Relaxed structures: NaReF6

In NaReF6, one Re atom in 4 was replaced by Cr, Mo or W. All runs used one cell of 32 atoms, in which the atoms and the lattice relaxed.

Cr substituting for Re in NaReF6 (Fm-3m), 1 in 4, spin-polarized, relaxed in r2SCAN (doubtful: the run may have ended in a false, metastable or unconverged electronic or spin state):
{"group": "Pm-3m", "cell": {"a": 8.248}, "sites": [["Cr", "1b", 0.5, 0.5, 0.5], ["F", "6e", 0, 0, 0.2692], ["F", "6f", 0.2802, 0.5, 0.5], ["F", "12h", 0, 0.2256, 0.5], ["Na", "1a", 0, 0, 0], ["Na", "3c", 0, 0.5, 0.5], ["Re", "3d", 0, 0, 0.5]]}

Cr substituting for Re in NaReF6 (Fm-3m), 1 in 4, spin-polarized, relaxed in PBEsol:
{"group": "Pm-3m", "cell": {"a": 8.311}, "sites": [["Cr", "1b", 0.5, 0.5, 0.5], ["F", "6e", 0, 0, 0.2727], ["F", "6f", 0.2832, 0.5, 0.5], ["F", "12h", 0, 0.2254, 0.5], ["Na", "1a", 0, 0, 0], ["Na", "3c", 0, 0.5, 0.5], ["Re", "3d", 0, 0, 0.5]]}

Mo substituting for Re in NaReF6 (Fm-3m), 1 in 4, spin-polarized, relaxed in r2SCAN (doubtful: the run may have ended in a false, metastable or unconverged electronic or spin state):
{"group": "Pm-3m", "cell": {"a": 8.306}, "sites": [["F", "6e", 0, 0, 0.2735], ["F", "6f", 0.2747, 0.5, 0.5], ["F", "12h", 0, 0.229, 0.5], ["Mo", "1b", 0.5, 0.5, 0.5], ["Na", "1a", 0, 0, 0], ["Na", "3c", 0, 0.5, 0.5], ["Re", "3d", 0, 0, 0.5]]}

Mo substituting for Re in NaReF6 (Fm-3m), 1 in 4, spin-polarized, relaxed in PBEsol:
{"group": "Pm-3m", "cell": {"a": 8.372}, "sites": [["F", "6e", 0, 0, 0.2743], ["F", "6f", 0.2758, 0.5, 0.5], ["F", "12h", 0, 0.2262, 0.5], ["Mo", "1b", 0.5, 0.5, 0.5], ["Na", "1a", 0, 0, 0], ["Na", "3c", 0, 0.5, 0.5], ["Re", "3d", 0, 0, 0.5]]}

W substituting for Re in NaReF6 (Fm-3m), 1 in 4, spin-polarized, relaxed in r2SCAN (doubtful: the run may have ended in a false, metastable or unconverged electronic or spin state):
{"group": "Pm-3m", "cell": {"a": 8.307}, "sites": [["F", "6e", 0, 0, 0.273], ["F", "6f", 0.2763, 0.5, 0.5], ["F", "12h", 0, 0.2301, 0.5], ["Na", "1a", 0, 0, 0], ["Na", "3c", 0, 0.5, 0.5], ["Re", "3d", 0, 0, 0.5], ["W", "1b", 0.5, 0.5, 0.5]]}

W substituting for Re in NaReF6 (Fm-3m), 1 in 4, spin-polarized, relaxed in PBEsol:
{"group": "Pm-3m", "cell": {"a": 8.374}, "sites": [["F", "6e", 0, 0, 0.2743], ["F", "6f", 0.2768, 0.5, 0.5], ["F", "12h", 0, 0.2275, 0.5], ["Na", "1a", 0, 0, 0], ["Na", "3c", 0, 0.5, 0.5], ["Re", "3d", 0, 0, 0.5], ["W", "1b", 0.5, 0.5, 0.5]]}
